Computed properties of Ba2PH (P4/nmm)

This crystal was derived from Ba2SbH (P4/nmm; itself a constructed crystal) by replacing Sb by As, then replacing As by P.

How was it computed?
The geometry is from HSE06 (VASP, 520 eV cutoff) under symmetry constraints. Single-point runs followed with G0W0@HSE06 (VASP). Values from r2SCAN (VASP) follow a separate relaxation.

Computing times, on virtual CPUs of a shared Intel Xeon server
Method | k-points | One run
HSE06 (VASP) | 3×3×2 | not given
r2SCAN (VASP) | 6×6×3 | not given
TASK (GPAW) | 6×6×3 | 2.8 min on 2 CPUs
r2SCANh (VASP) | 3×3×2 | not given
G0W0@HSE06 (VASP) | 3×3×2 | not given
evGW0@r2SCAN (VASP) | 2×2×1 | not given
One run is the wall time to compute the 8-atom cell from scratch, at fixed geometry with those k-points, plus any analysis of its bands, orbitals and charges, which differs between methods. Semilocal runs correct the energies, forces and stresses of HSE06 (VASP) and r2SCANh (VASP) for a coarse k-mesh, and a single run's time leaves them out.

The G0W0@HSE06 gap is rough, as its basis and k-mesh aren't fully converged. The formation energy's elemental references include orthorhombic P. The HSE06 k-mesh is coarse, which can put its gap about 0.1 eV off.

Where are the atoms?
The crystal is tetragonal (P4/nmm). Its primitive cell in POSCAR format:
Ba2PH
1.0
4.9167 0 0
0 4.9167 0
0 0 9.0685
H P Ba
2 2 4
Direct
0.5 0 0.0896
0 0.5 0.9104
0.5 0 0.7304
0 0.5 0.2696
0 0 0
0.5 0.5 0
0.5 0 0.3684
0 0.5 0.6316

What does the calculation predict?
Property | Method and value
Band gap (eV) | HSE06 gives 1.34, G0W0@HSE06 gives 1.65, r2SCAN gives 0.99
Formation energy (eV/atom) | HSE06 gives −0.898, r2SCAN gives −0.982
Volume per atom (Å³) | HSE06 gives 27.40, r2SCAN gives 27.60
Bulk modulus (GPa) | HSE06 gives 37, r2SCAN gives 37

In HSE06 the gap is direct; the valence edge is mainly P p; the conduction edge is mainly Ba d. The self-consistent evGW0@r2SCAN in the program VASP gives a band gap of 1.44 eV. Local-orbital LDA in the program PySCF disagrees on the band gap, giving 0.50 eV. PBEsol in the program VASP disagrees on the band gap, giving 0.56 eV.

What is known of its stability?
At 0 K, PBEsol in the program VASP finds no imaginary vibration at the zone centre, though the machine-learned potential PET-OMat-S finds it unstable against strain.